Relaxed structures from a DFT study of interstitial K at the intrinsic stacking fault on (111) in Ge (Fd-3m)

They can include metastable forms, forms that only their symmetry keeps from distorting, and reference structures, such as a clean host or a free molecule. Many lattices were held, and may come from another functional. Learned potentials proposed many of the starting structures, and made any amorphous part.

A periodic cell with the fault and a point defect at one site (192 Ge and 1 K atoms, charge +1), relaxed in r2SCAN:
193
Lattice="12.0491 -6.9566 0 0 13.9131 0 0 0 26.2725" pbc="T T T"
Ge 10.038 -3.477 2.439
Ge 0.005 0.003 2.432
Ge 4.015 0.001 2.442
Ge 8.025 0.003 2.432
Ge 12.046 0.001 2.439
Ge 2.008 3.478 2.441
Ge 6.022 3.478 2.441
Ge 10.041 3.48 2.439
Ge 4.015 6.949 2.433
Ge 8.033 6.957 2.439
Ge 2.007 10.433 2.439
Ge 6.023 10.433 2.439
Ge 10.031 -1.154 3.243
Ge 10.049 5.802 3.244
Ge 4.015 9.266 3.244
Ge 8.032 -4.637 3.256
Ge 12.048 -4.636 3.253
Ge 2.008 -1.16 3.253
Ge 6.023 -1.16 3.253
Ge 4.016 2.319 3.262
Ge 8.033 2.32 3.253
Ge 2.006 5.797 3.253
Ge 6.025 5.797 3.253
Ge -0.001 9.276 3.256
Ge 8.031 -4.637 5.714
Ge 12.043 -4.637 5.711
Ge 6.025 -1.163 5.711
Ge 10.021 -1.148 5.697
Ge 4.015 2.32 5.722
Ge 8.036 2.32 5.711
Ge 2.004 5.802 5.711
Ge 6.026 5.802 5.711
Ge 10.057 5.808 5.697
Ge -0.001 9.276 5.714
Ge 4.015 9.255 5.697
Ge 2.005 12.75 5.711
Ge 10.039 -5.793 6.534
Ge 8.029 -2.32 6.534
Ge 12.029 -2.307 6.493
Ge 2.003 1.158 6.528
Ge 6.028 1.158 6.527
Ge 10.041 1.164 6.534
Ge 4.015 4.643 6.528
Ge 8.051 4.65 6.493
Ge 2.004 8.116 6.534
Ge 6.027 8.116 6.534
Ge 0.001 11.593 6.534
Ge 4.015 11.573 6.493
Ge 11.941 -2.257 8.938
Ge 8.136 4.699 8.938
Ge 4.015 11.472 8.938
Ge 10.044 -5.785 8.992
Ge 8.017 -2.32 8.991
Ge 1.976 1.143 8.982
Ge 6.052 1.142 8.981
Ge 10.034 1.172 8.991
Ge 4.014 4.672 8.982
Ge 1.999 8.105 8.992
Ge 6.03 8.105 8.992
Ge 0.012 11.593 8.992
Ge 10.012 -3.475 9.826
Ge 4.015 -0.17 9.766
Ge 8.047 -0.008 9.827
Ge 12.033 0.024 9.827
Ge 10.067 3.481 9.826
Ge 1.858 3.565 9.766
Ge 6.171 3.564 9.766
Ge 12.033 6.949 9.828
Ge 4.015 6.974 9.828
Ge 8.047 6.98 9.826
Ge 1.995 10.411 9.827
Ge 6.035 10.411 9.827
K 4.015 2.318 11.067
Ge 10.013 -3.476 12.303
Ge 8.048 -0.008 12.304
Ge 12.033 0.024 12.303
Ge 10.069 3.481 12.303
Ge 12.035 6.949 12.304
Ge 4.017 6.975 12.304
Ge 8.049 6.98 12.303
Ge 1.996 10.41 12.303
Ge 6.037 10.41 12.303
Ge 4.017 -0.175 12.359
Ge 1.857 3.567 12.358
Ge 6.176 3.566 12.358
Ge 10.045 -5.784 13.142
Ge 8.017 -2.322 13.142
Ge 1.979 1.143 13.149
Ge 6.053 1.142 13.149
Ge 10.035 1.173 13.142
Ge 4.015 4.671 13.149
Ge 1.998 8.105 13.142
Ge 6.033 8.104 13.142
Ge 0.013 11.592 13.142
Ge 11.941 -2.257 13.194
Ge 8.139 4.699 13.194
Ge 4.016 11.469 13.194
Ge 10.043 -5.793 15.619
Ge 8.028 -2.32 15.619
Ge 2.003 1.155 15.621
Ge 6.031 1.156 15.621
Ge 10.04 1.163 15.619
Ge 4.017 4.644 15.621
Ge 2.006 8.112 15.619
Ge 6.028 8.112 15.619
Ge 0.005 11.593 15.619
Ge 12.03 -2.308 15.657
Ge 8.053 4.649 15.657
Ge 4.016 11.571 15.657
Ge 4.017 -0.004 16.432
Ge 8.037 -0.002 16.442
Ge 2.006 3.48 16.432
Ge 6.029 3.48 16.432
Ge 4.017 6.96 16.442
Ge 12.046 6.954 16.442
Ge 10.029 -3.481 16.454
Ge 12.046 0.012 16.454
Ge 10.055 3.476 16.455
Ge 8.038 6.969 16.455
Ge 2.001 10.425 16.455
Ge 6.034 10.425 16.454
Ge 10.035 -3.481 18.907
Ge 4.016 -0.003 18.89
Ge 8.034 -0.002 18.898
Ge 12.047 0.004 18.906
Ge 2.006 3.478 18.89
Ge 6.026 3.478 18.89
Ge 10.046 3.476 18.907
Ge 4.016 6.957 18.897
Ge 8.034 6.961 18.907
Ge 12.047 6.955 18.898
Ge 2.004 10.43 18.907
Ge 6.028 10.43 18.907
Ge 8.033 -4.638 19.727
Ge 2.008 -1.16 19.71
Ge 6.025 -1.16 19.71
Ge 10.041 -1.16 19.715
Ge 0 2.318 19.71
Ge 4.016 2.318 19.702
Ge 8.033 2.318 19.71
Ge 2.008 5.796 19.71
Ge 6.025 5.796 19.71
Ge 10.041 5.797 19.716
Ge 0 9.274 19.727
Ge 4.016 9.274 19.716
Ge 2.008 -1.16 22.168
Ge 6.023 -1.16 22.168
Ge 10.04 -1.16 22.172
Ge 0 2.318 22.168
Ge 4.016 2.318 22.16
Ge 8.031 2.318 22.168
Ge 2.008 5.795 22.168
Ge 6.024 5.795 22.168
Ge 10.041 5.796 22.172
Ge -0.001 9.274 22.18
Ge 4.016 9.274 22.172
Ge 8.032 9.274 22.18
Ge 10.043 -5.798 22.986
Ge 4.016 -2.319 22.985
Ge 8.032 -2.318 22.986
Ge 2.01 1.16 22.98
Ge 6.023 1.16 22.98
Ge 10.039 1.159 22.986
Ge 0 4.637 22.984
Ge 4.016 4.635 22.98
Ge 8.032 4.637 22.984
Ge 2.009 8.114 22.986
Ge 6.024 8.114 22.986
Ge 0.001 11.595 22.986
Ge 10.041 -5.798 25.442
Ge 4.015 -2.319 25.442
Ge 8.031 -2.319 25.442
Ge 2.01 1.16 25.437
Ge 6.021 1.16 25.437
Ge 10.038 1.159 25.442
Ge 0 4.636 25.441
Ge 4.015 4.634 25.437
Ge 8.031 4.637 25.441
Ge 2.008 8.114 25.442
Ge 6.023 8.114 25.442
Ge 0 11.595 25.442
Ge 10.04 -3.478 26.255
Ge 0.004 0.002 26.251
Ge 4.016 0.001 26.256
Ge 8.028 0.002 26.251
Ge 12.048 0 26.255
Ge 2.009 3.478 26.256
Ge 6.023 3.477 26.256
Ge 10.041 3.478 26.255
Ge 4.016 6.952 26.251
Ge 8.033 6.956 26.255
Ge 2.008 10.434 26.255
Ge 6.024 10.434 26.255

A periodic cell with the fault and a point defect at one site (192 Ge and 1 K atoms, charge +1), relaxed in r2SCAN:
193
Lattice="12.0491 -6.9566 0 0 13.9131 0 0 0 26.2725" pbc="T T T"
Ge 10.031 -3.473 2.424
Ge 4.014 -0.037 2.397
Ge 8.034 -0.002 2.431
Ge 12.039 0.004 2.425
Ge 1.974 3.497 2.397
Ge 6.054 3.497 2.398
Ge 10.046 3.483 2.424
Ge 4.015 6.961 2.431
Ge 8.038 6.961 2.425
Ge 12.044 6.955 2.43
Ge 2.006 10.426 2.424
Ge 6.022 10.426 2.425
Ge 4.015 2.319 3.075
Ge 12.035 -4.636 3.238
Ge 6.029 -1.17 3.238
Ge 8.044 2.32 3.238
Ge 2 5.808 3.238
Ge 6.03 5.808 3.239
Ge 2.001 12.742 3.237
Ge 8.031 -4.637 3.251
Ge 10.041 -1.16 3.254
Ge 12.048 2.319 3.251
Ge 10.038 5.797 3.254
Ge 4.015 9.277 3.254
Ge 4.015 2.318 5.483
Ge 8.032 -4.638 5.712
Ge 12.009 -4.633 5.695
Ge 6.04 -1.197 5.694
Ge 10.048 -1.164 5.714
Ge 8.072 2.323 5.695
Ge 1.984 5.828 5.695
Ge 6.048 5.829 5.696
Ge 10.032 5.792 5.714
Ge 0 9.275 5.712
Ge 4.016 9.284 5.714
Ge 1.992 12.716 5.694
Ge 4.016 -2.315 6.542
Ge 8.049 -2.329 6.537
Ge 1.932 1.115 6.476
Ge 6.101 1.115 6.476
Ge 10.058 1.15 6.538
Ge 0.004 4.636 6.543
Ge 8.029 4.635 6.543
Ge 12.033 4.627 6.537
Ge 4.016 4.725 6.477
Ge 2.008 8.135 6.537
Ge 6.025 8.135 6.538
Ge 10.024 8.107 6.537
K 4.018 2.319 8.182
Ge 8.05 -2.355 8.996
Ge 12.016 -2.301 9.005
Ge 10.08 1.161 8.997
Ge 12.032 4.602 8.996
Ge 8.066 4.655 9.005
Ge 1.987 8.147 8.997
Ge 6.047 8.147 8.997
Ge 10.002 8.118 8.996
Ge 4.017 11.556 9.004
Ge 1.815 1.047 9.075
Ge 6.218 1.047 9.076
Ge 4.016 4.861 9.077
Ge 6.04 -3.469 9.842
Ge 10.043 -3.496 9.842
Ge 10.041 3.461 9.842
Ge 0.016 6.964 9.842
Ge 8.018 6.963 9.842
Ge 1.995 10.444 9.842
Ge 4.017 -0.083 9.889
Ge 8.178 -0.084 9.892
Ge 1.938 3.519 9.89
Ge 6.096 3.519 9.89
Ge 11.905 6.872 9.891
Ge 4.017 7.124 9.893
Ge 6.028 -3.477 12.319
Ge 10.043 -3.482 12.319
Ge 4.018 -0.021 12.348
Ge 1.992 3.487 12.348
Ge 6.043 3.488 12.349
Ge 10.042 3.474 12.319
Ge 0.004 6.957 12.319
Ge 8.031 6.957 12.319
Ge 2.007 10.436 12.319
Ge 8.056 -0.014 12.354
Ge 12.028 6.943 12.353
Ge 4.017 6.982 12.355
Ge 2.002 1.154 13.138
Ge 6.031 1.154 13.138
Ge 4.017 4.644 13.138
Ge 8.036 -2.333 13.157
Ge 12.036 -2.313 13.161
Ge 10.054 1.162 13.157
Ge 8.047 4.644 13.162
Ge 12.047 4.623 13.157
Ge 1.998 8.124 13.158
Ge 6.035 8.123 13.158
Ge 10.029 8.119 13.157
Ge 4.017 11.577 13.161
Ge 10.038 -5.796 15.628
Ge 8.034 -2.324 15.628
Ge 12.043 -2.316 15.631
Ge 2.006 1.157 15.614
Ge 6.029 1.157 15.614
Ge 10.046 1.161 15.628
Ge 4.017 4.641 15.614
Ge 8.04 4.641 15.632
Ge 2.005 8.118 15.629
Ge 6.029 8.118 15.629
Ge 0 11.589 15.628
Ge 4.017 11.586 15.631
Ge 6.027 -3.479 16.448
Ge 10.041 -3.48 16.448
Ge 0 -0.001 16.435
Ge 4.018 -0.001 16.431
Ge 8.036 -0.001 16.435
Ge 2.009 3.478 16.431
Ge 6.027 3.478 16.432
Ge 10.044 3.477 16.448
Ge 0.001 6.958 16.448
Ge 4.018 6.958 16.435
Ge 8.034 6.958 16.448
Ge 2.008 10.434 16.448
Ge 6.024 -3.479 18.899
Ge 10.039 -3.479 18.899
Ge 0 0 18.888
Ge 4.015 0.001 18.886
Ge 8.031 0 18.888
Ge 2.008 3.477 18.887
Ge 6.023 3.478 18.887
Ge 10.04 3.478 18.899
Ge -0.001 6.957 18.899
Ge 4.015 6.955 18.888
Ge 8.031 6.957 18.899
Ge 2.007 10.434 18.899
Ge 8.032 -4.638 19.711
Ge 2.008 -1.157 19.702
Ge 6.023 -1.157 19.702
Ge 10.038 -1.158 19.704
Ge 0.001 2.319 19.702
Ge 4.016 2.319 19.703
Ge 8.03 2.318 19.703
Ge 2.009 5.796 19.703
Ge 6.023 5.796 19.703
Ge 10.043 5.799 19.704
Ge 0 9.276 19.711
Ge 4.016 9.273 19.704
Ge 8.031 -4.637 22.165
Ge 2.007 -1.159 22.157
Ge 6.022 -1.158 22.158
Ge 10.034 -1.156 22.157
Ge -0.001 2.32 22.158
Ge 4.014 2.319 22.16
Ge 8.03 2.32 22.158
Ge 12.047 2.319 22.165
Ge 2.007 5.797 22.158
Ge 6.023 5.797 22.158
Ge 10.043 5.801 22.158
Ge 4.015 9.27 22.157
Ge 10.042 -5.795 22.974
Ge 8.029 -2.316 22.974
Ge 12.043 -2.315 22.964
Ge 2.006 1.16 22.972
Ge 6.024 1.16 22.973
Ge 10.038 1.162 22.974
Ge 4.015 4.639 22.973
Ge 8.036 4.641 22.964
Ge 2.007 8.114 22.973
Ge 6.023 8.115 22.974
Ge 0.001 11.596 22.973
Ge 4.015 11.59 22.963
Ge 10.041 -5.793 25.429
Ge 8.027 -2.317 25.429
Ge 12.036 -2.311 25.416
Ge 2.003 1.159 25.427
Ge 6.025 1.159 25.428
Ge 10.037 1.163 25.429
Ge 4.014 4.641 25.428
Ge 8.042 4.645 25.417
Ge 2.005 8.113 25.428
Ge 6.023 8.114 25.429
Ge 0.001 11.596 25.428
Ge 4.014 11.582 25.416
Ge 10.035 -3.474 26.241
Ge 4.014 -0.014 26.219
Ge 8.032 0.001 26.246
Ge 12.043 0.003 26.241
Ge 1.994 3.487 26.22
Ge 6.036 3.487 26.221
Ge 10.043 3.482 26.241
Ge 4.015 6.959 26.246
Ge 8.035 6.96 26.241
Ge 12.046 6.957 26.246
Ge 2.007 10.431 26.24
Ge 6.023 10.431 26.241

A periodic cell with the fault and a point defect at one site (192 Ge and 1 K atoms, charge +1), relaxed in r2SCAN:
193
Lattice="12.0491 -6.9566 0 0 13.9131 0 0 0 26.2725" pbc="T T T"
Ge 6.029 -3.481 2.426
Ge 10.034 -3.478 2.412
Ge 4.025 -0.015 2.412
Ge 8.019 0.008 2.405
Ge 12.045 0.006 2.413
Ge 2.014 3.476 2.431
Ge 6.042 3.478 2.412
Ge 10.046 3.476 2.425
Ge 4.03 6.963 2.412
Ge 8.057 6.964 2.405
Ge 2.013 10.41 2.405
Ge 0.002 13.899 2.412
Ge 8.036 -4.638 3.245
Ge 12.04 -4.648 3.21
Ge 6.029 -1.165 3.245
Ge 10.025 -1.15 3.203
Ge 4.037 2.308 3.21
Ge 8.041 2.319 3.245
Ge 2.013 5.811 3.211
Ge 6.051 5.806 3.203
Ge 10.048 5.792 3.245
Ge 0.002 9.274 3.246
Ge 4.025 9.273 3.246
Ge 2.013 12.727 3.203
Ge 11.983 -4.68 5.652
Ge 8.04 -4.624 5.706
Ge 6.015 -1.168 5.706
Ge 9.903 -1.079 5.65
Ge 4.093 2.276 5.653
Ge 8.036 2.333 5.706
Ge 12.041 2.307 5.706
Ge 10.062 5.789 5.706
Ge 2.014 5.877 5.653
Ge 6.173 5.877 5.65
Ge 4.035 9.264 5.706
Ge 2.014 12.587 5.65
Ge 8.001 -2.323 6.546
Ge 11.865 -2.21 6.459
Ge 2.014 0.939 6.458
Ge 6.062 1.14 6.54
Ge 10.029 1.191 6.546
Ge 8.077 4.635 6.545
Ge 12.034 4.604 6.546
Ge 4.211 4.745 6.46
Ge 6.047 8.148 6.545
Ge 10.015 8.097 6.54
Ge 2.014 8.151 6.54
Ge 4.043 11.561 6.546
K 2.012 3.476 7.371
Ge 10.052 -5.796 9.002
Ge 8.02 -2.311 9.004
Ge 6.023 1.161 9.002
Ge 10.028 1.167 9.004
Ge 8.055 4.646 9.004
Ge 2.013 8.108 9.002
Ge 6.047 8.124 9.004
Ge 0.005 11.572 9.004
Ge 4.021 11.572 9.004
Ge 11.976 -2.276 9.061
Ge 2.014 1.067 9.06
Ge 4.1 4.681 9.062
Ge 6.03 -3.48 9.831
Ge 8.029 0.003 9.832
Ge 10.046 3.476 9.831
Ge 8.048 6.96 9.832
Ge 2.014 10.423 9.832
Ge 10.007 -3.482 9.851
Ge 4.044 -0.035 9.851
Ge 12.037 0.034 9.851
Ge 6.07 3.475 9.851
Ge 12.033 6.922 9.851
Ge 4.04 6.991 9.851
Ge 2.014 3.477 10.066
Ge 6.03 -3.481 12.308
Ge 10.035 -3.486 12.324
Ge 4.033 -0.009 12.324
Ge 8.04 -0.003 12.309
Ge 6.042 3.47 12.324
Ge 10.046 3.476 12.308
Ge 12.044 6.948 12.324
Ge 0.005 6.967 12.324
Ge 4.022 6.967 12.324
Ge 8.037 6.954 12.308
Ge 2.014 10.435 12.309
Ge 2.014 3.476 12.483
Ge 8.031 -2.319 13.14
Ge 6.036 1.153 13.147
Ge 10.04 1.16 13.14
Ge 8.043 4.638 13.14
Ge 2.013 8.121 13.147
Ge 6.034 8.117 13.14
Ge 10.039 8.11 13.147
Ge 0.003 11.585 13.14
Ge 4.022 11.585 13.14
Ge 12.022 -2.304 13.168
Ge 2.013 1.12 13.168
Ge 4.052 4.652 13.169
Ge 8.033 -2.32 15.614
Ge 12.042 -2.315 15.636
Ge 2.012 1.142 15.636
Ge 6.029 1.156 15.62
Ge 10.041 1.158 15.614
Ge 4.033 4.641 15.636
Ge 8.041 4.637 15.614
Ge 2.012 8.114 15.62
Ge 6.032 8.115 15.614
Ge 10.045 8.112 15.62
Ge 0.004 11.586 15.614
Ge 4.021 11.587 15.614
Ge 6.029 -3.481 16.433
Ge 10.038 -3.482 16.439
Ge 4.026 -0.01 16.439
Ge 8.038 -0.003 16.435
Ge 2.013 3.475 16.427
Ge 6.038 3.474 16.439
Ge 10.046 3.475 16.433
Ge 0.002 6.962 16.44
Ge 4.024 6.962 16.44
Ge 8.038 6.954 16.435
Ge 2.013 10.432 16.435
Ge 0 13.903 16.439
Ge 10.041 -3.484 18.89
Ge 4.022 -0.007 18.891
Ge 8.037 -0.005 18.888
Ge 2.012 3.474 18.881
Ge 6.031 3.473 18.891
Ge 10.044 3.474 18.886
Ge 0.003 6.955 18.891
Ge 4.021 6.955 18.891
Ge 8.035 6.951 18.888
Ge 2.011 10.431 18.888
Ge 6.028 10.43 18.886
Ge 0.001 13.906 18.891
Ge 6.03 -1.165 19.701
Ge 10.045 -1.164 19.701
Ge 0.005 2.315 19.695
Ge 4.02 2.315 19.696
Ge 8.039 2.314 19.7
Ge 2.012 5.792 19.696
Ge 6.028 5.793 19.701
Ge 10.043 5.791 19.7
Ge 0.004 9.273 19.701
Ge 4.02 9.273 19.701
Ge 8.035 9.27 19.7
Ge 2.012 12.749 19.701
Ge 6.028 -1.164 22.154
Ge 10.045 -1.164 22.157
Ge 0.006 2.315 22.151
Ge 4.018 2.316 22.151
Ge 8.037 2.314 22.154
Ge 2.012 5.79 22.151
Ge 6.029 5.793 22.157
Ge 10.045 5.792 22.154
Ge 0.004 9.27 22.155
Ge 4.02 9.27 22.154
Ge 8.037 9.271 22.154
Ge 2.012 12.749 22.157
Ge 10.048 -5.8 22.961
Ge 8.036 -2.323 22.967
Ge 2.013 1.156 22.968
Ge 6.026 1.157 22.961
Ge 10.044 1.156 22.967
Ge 0.005 4.633 22.969
Ge 4.02 4.633 22.968
Ge 8.039 4.634 22.967
Ge 2.013 8.108 22.962
Ge 6.03 8.112 22.967
Ge 0.004 11.588 22.967
Ge 4.021 11.588 22.967
Ge 10.051 -5.797 25.415
Ge 8.033 -2.32 25.421
Ge 2.012 1.156 25.425
Ge 6.022 1.159 25.415
Ge 10.041 1.158 25.421
Ge 0.005 4.634 25.425
Ge 4.02 4.634 25.425
Ge 8.042 4.636 25.42
Ge 2.012 8.105 25.415
Ge 6.033 8.115 25.421
Ge 0.004 11.585 25.421
Ge 4.02 11.585 25.421
Ge 6.029 -3.482 26.241
Ge 10.042 -3.478 26.23
Ge 4.02 -0.009 26.23
Ge 8.028 0.002 26.226
Ge 2.013 3.475 26.245
Ge 6.033 3.478 26.23
Ge 10.046 3.475 26.24
Ge 0 6.955 26.231
Ge 4.026 6.955 26.23
Ge 8.047 6.958 26.225
Ge 2.013 10.421 26.226
Ge 0.006 13.904 26.23
